Relaxed structures: monolayer GaTe on Au(110)

The learned potential PET-MAD placed the sheet on the contact. DFT then relaxed the sheet and the contact's outer planes.

The sheet on a slab of the contact (Au72Ga20Te20), relaxed in r2SCAN+rVV10:
112
Lattice="0 7.0388 0 -20.3192 0 0 0 0 28.907" pbc="T T F"
Au -17.779 0 7.138
Au -12.7 0 7.138
Au -7.62 0 7.138
Au -2.54 0 7.138
Au -16.086 2.346 7.138
Au -11.006 2.346 7.138
Au -5.926 2.346 7.138
Au -0.847 2.346 7.138
Au -19.473 4.692 7.138
Au -14.393 4.692 7.138
Au -9.313 4.692 7.138
Au -4.233 4.692 7.138
Au -15.239 0 8.4
Au -10.16 0 8.4
Au -5.08 0 8.4
Au 0 0 8.4
Au -18.626 2.346 8.4
Au -13.546 2.346 8.4
Au -8.466 2.346 8.4
Au -3.386 2.346 8.4
Au -16.933 4.692 8.4
Au -11.853 4.692 8.4
Au -6.773 4.692 8.4
Au -1.693 4.692 8.4
Au -17.779 0 9.963
Au -12.7 0 9.963
Au -7.62 0 9.963
Au -2.54 0 9.963
Au -16.086 2.346 9.963
Au -11.006 2.346 9.963
Au -5.926 2.346 9.963
Au -0.847 2.346 9.963
Au -19.473 4.692 9.963
Au -14.393 4.692 9.963
Au -9.313 4.692 9.963
Au -4.233 4.692 9.963
Au -15.239 0 11.341
Au -10.16 0 11.341
Au -5.08 0 11.341
Au 0 0 11.341
Au -18.626 2.346 11.341
Au -13.546 2.346 11.341
Au -8.466 2.346 11.341
Au -3.386 2.346 11.341
Au -16.933 4.692 11.341
Au -11.853 4.692 11.341
Au -6.773 4.692 11.341
Au -1.693 4.692 11.341
Au -17.787 0.006 12.87
Au -12.736 0.027 12.897
Au -11.013 2.341 12.865
Au -5.956 2.306 12.878
Au -0.847 2.327 12.874
Au -16.069 2.359 12.871
Au -19.495 4.693 12.865
Au -14.397 4.726 12.884
Au -9.282 4.706 12.878
Au -4.237 4.669 12.856
Au -7.622 7.026 12.924
Au -2.52 7.016 12.877
Au -16.948 4.706 14.149
Au -11.826 4.706 14.142
Au -15.264 0.023 14.182
Au -18.631 2.344 14.15
Au -8.499 2.347 14.206
Au -3.408 2.319 14.152
Au -13.542 2.392 14.19
Au -6.747 4.659 14.196
Au -1.707 4.67 14.168
Au -20.317 7.03 14.17
Au -10.185 7.037 14.191
Au -5.065 7.002 14.175
Te -11.805 0.026 16.706
Te -7.823 0.056 16.714
Te -3.803 0.075 16.706
Te -9.796 3.528 16.666
Te -17.96 3.569 16.66
Te -5.795 3.598 16.694
Te -1.746 3.617 16.732
Te -20 0.05 16.838
Te -15.861 0.023 16.829
Te -13.846 3.506 16.756
Ga -9.817 1.228 18.037
Ga -5.826 1.242 18.006
Ga -1.766 1.242 18.003
Ga -17.918 1.257 18.022
Ga -19.993 4.696 18.025
Ga -15.903 4.669 18.029
Ga -11.79 4.726 18.009
Ga -7.821 4.752 18.005
Ga -3.798 4.777 18.007
Ga -13.8 1.191 18.078
Ga -1.748 1.243 20.445
Ga -5.799 1.252 20.442
Ga -7.829 4.748 20.442
Ga -3.775 4.763 20.442
Ga -17.95 1.233 20.465
Ga -13.864 1.208 20.507
Ga -9.846 1.236 20.468
Ga -19.988 4.723 20.462
Ga -15.926 4.711 20.477
Ga -11.852 4.74 20.458
Te -15.931 0.035 21.718
Te -20.013 0.058 21.672
Te -7.809 0.054 21.713
Te -3.767 0.068 21.706
Te -17.967 3.563 21.749
Te -13.884 3.567 21.74
Te -9.835 3.571 21.745
Te -5.791 3.587 21.716
Te -1.733 3.588 21.7
Te -11.845 0.033 21.761

The sheet on a slab of the contact (Au84Ga20Te20), relaxed in r2SCAN+rVV10:
124
Lattice="0 7.0388 0 -20.3192 0 0 0 0 30.3552" pbc="T T F"
Au -15.239 0 7.088
Au -10.16 0 7.088
Au -5.08 0 7.088
Au 0 0 7.088
Au -18.626 2.346 7.088
Au -13.546 2.346 7.088
Au -8.466 2.346 7.088
Au -3.386 2.346 7.088
Au -16.933 4.692 7.088
Au -11.853 4.692 7.088
Au -6.773 4.692 7.088
Au -1.693 4.692 7.088
Au -17.779 0 8.353
Au -12.7 0 8.353
Au -7.62 0 8.353
Au -2.54 0 8.353
Au -16.086 2.346 8.353
Au -11.006 2.346 8.353
Au -5.926 2.346 8.353
Au -0.847 2.346 8.353
Au -19.473 4.692 8.353
Au -14.393 4.692 8.353
Au -9.313 4.692 8.353
Au -4.233 4.692 8.353
Au -15.239 0 9.929
Au -10.16 0 9.929
Au -5.08 0 9.929
Au 0 0 9.929
Au -18.626 2.346 9.929
Au -13.546 2.346 9.929
Au -8.466 2.346 9.929
Au -3.386 2.346 9.929
Au -16.933 4.692 9.929
Au -11.853 4.692 9.929
Au -6.773 4.692 9.929
Au -1.693 4.692 9.929
Au -17.779 0 11.334
Au -12.7 0 11.334
Au -7.62 0 11.334
Au -2.54 0 11.334
Au -16.086 2.346 11.334
Au -11.006 2.346 11.334
Au -5.926 2.346 11.334
Au -0.847 2.346 11.334
Au -19.473 4.692 11.334
Au -14.393 4.692 11.334
Au -9.313 4.692 11.334
Au -4.233 4.692 11.334
Au -15.239 0 12.8
Au -10.16 0 12.8
Au -5.08 0 12.8
Au 0 0 12.8
Au -18.626 2.346 12.8
Au -13.546 2.346 12.8
Au -8.466 2.346 12.8
Au -3.386 2.346 12.8
Au -16.933 4.692 12.8
Au -11.853 4.692 12.8
Au -6.773 4.692 12.8
Au -1.693 4.692 12.8
Au -17.779 0.011 14.307
Au -12.718 0.021 14.323
Au -11.006 2.34 14.292
Au -5.958 2.327 14.3
Au -0.85 2.34 14.299
Au -16.063 2.354 14.302
Au -19.484 4.703 14.294
Au -14.38 4.718 14.306
Au -9.283 4.701 14.299
Au -4.245 4.685 14.288
Au -7.621 7.031 14.331
Au -2.533 7.027 14.306
Au -0.003 0.004 15.627
Au -3.421 2.333 15.611
Au -18.63 2.353 15.612
Au -16.922 4.709 15.61
Au -11.806 4.708 15.62
Au -1.706 4.689 15.625
Au -5.091 7.023 15.645
Au -15.236 0.011 15.65
Au -8.496 2.342 15.673
Au -13.523 2.383 15.66
Au -6.766 4.68 15.668
Au -10.169 7.034 15.664
Te -11.921 0.094 18.219
Te -7.93 0.11 18.219
Te -3.897 0.115 18.209
Te -18.051 3.623 18.153
Te -13.95 3.573 18.242
Te -9.91 3.594 18.176
Te -5.899 3.646 18.211
Te -1.832 3.663 18.217
Te -20.087 0.099 18.319
Te -15.955 0.09 18.305
Ga -18.013 1.31 19.514
Ga -9.925 1.289 19.535
Ga -5.922 1.285 19.505
Ga -1.852 1.289 19.491
Ga -20.086 4.749 19.516
Ga -15.998 4.742 19.518
Ga -11.905 4.791 19.509
Ga -7.93 4.807 19.509
Ga -3.886 4.816 19.502
Ga -13.912 1.264 19.575
Ga -5.893 1.298 21.937
Ga -1.835 1.294 21.93
Ga -20.08 4.777 21.949
Ga -7.928 4.802 21.942
Ga -3.863 4.807 21.933
Ga -18.04 1.293 21.953
Ga -13.967 1.276 22
Ga -9.943 1.294 21.963
Ga -16.023 4.777 21.962
Ga -11.954 4.8 21.953
Te -20.102 0.112 23.157
Te -16.027 0.095 23.212
Te -7.906 0.108 23.209
Te -3.855 0.115 23.191
Te -18.059 3.623 23.237
Te -13.985 3.632 23.235
Te -9.936 3.628 23.24
Te -5.885 3.636 23.205
Te -1.821 3.636 23.19
Te -11.946 0.094 23.25
